Relaxed crystal structures

Al2GeTe (I-42d), relaxed in r2SCAN+rVV10:
{"group": "I-42d", "cell": {"a": 5.963, "c": 11.924}, "sites": [["Al", "8d", 0.207, 0.25, 0.125], ["Ge", "4a", 0, 0, 0], ["Te", "4b", 0, 0, 0.5]]}
